Computed properties of ZrPd2Ge3 (I4/mmm)

This crystal was modelled from ZrNi2Ge3 (I4/mmm; itself a constructed crystal) by replacing Ni by Pd.

r2SCAN: meta-GGA DFT (VASP), gave the structure
PBEsol: plane-wave DFT (VASP), relaxed for itself
PET-OMat-S: machine-learned potential, relaxed for itself
BEEF-vdW: plane-wave DFT (VASP), at the r2SCAN geometry

Computing times, on virtual CPUs of a shared Intel Xeon server
Method | k-points | One run
r2SCAN (VASP) | 8×8×8 | 3.7 min on 12 CPUs
PBEsol (VASP) | 8×8×8 | 1.8 min on 8 CPUs
BEEF-vdW (VASP) | 8×8×8 | 7.1 min on 2 CPUs
PET-OMat-S | n/a | under 1 s on 1 CPU
One run is the wall time to compute the 12-atom cell from scratch, at fixed geometry with those k-points, plus any analysis of its bands, orbitals and charges, which differs between methods.

A machine-learned potential finds that this structure, once disturbed, distorts and gains at least 64 meV per atom. BEEF-vdW is a GGA with nonlocal correlation for dispersion forces, fitted with surface chemistry in mind. The density of states is a broadened average over interpolated bands, and can be 20% or more from the value at the Fermi level itself.

data_ZrPd2Ge3
_symmetry_space_group_name_H-M 'I4/mmm'
_symmetry_Int_Tables_number 139
_cell_length_a 4.07
_cell_length_b 4.07
_cell_length_c 25.484
_cell_angle_alpha 90
_cell_angle_beta 90
_cell_angle_gamma 90
loop_
_atom_site_label
_atom_site_fract_x
_atom_site_fract_y
_atom_site_fract_z
Pd1 0 0.5 0.25
Pd2 0 0 0.3996
Ge1 0 0 0.3066
Ge2 0 0.5 0.0483
Zr1 0 0 0.1531

At 0 K, PET-OMat-S finds it unstable, with imaginary vibration at the zone centre (down to 73i cm⁻¹).

Property | r2SCAN | PBEsol | PET-OMat-S | BEEF-vdW
Formation energy (eV/atom) | −0.448 | −0.504 | −0.442 | n/a
Volume per atom (Å³) | 17.59 | 17.29 | 18.07 | n/a
Density of states within 0.4 eV of E_F (states/eV per atom) | 0.34 | 0.38 | n/a | 0.39

It has no band gap in r2SCAN, and the states at the Fermi level are mainly Pd d and Zr d.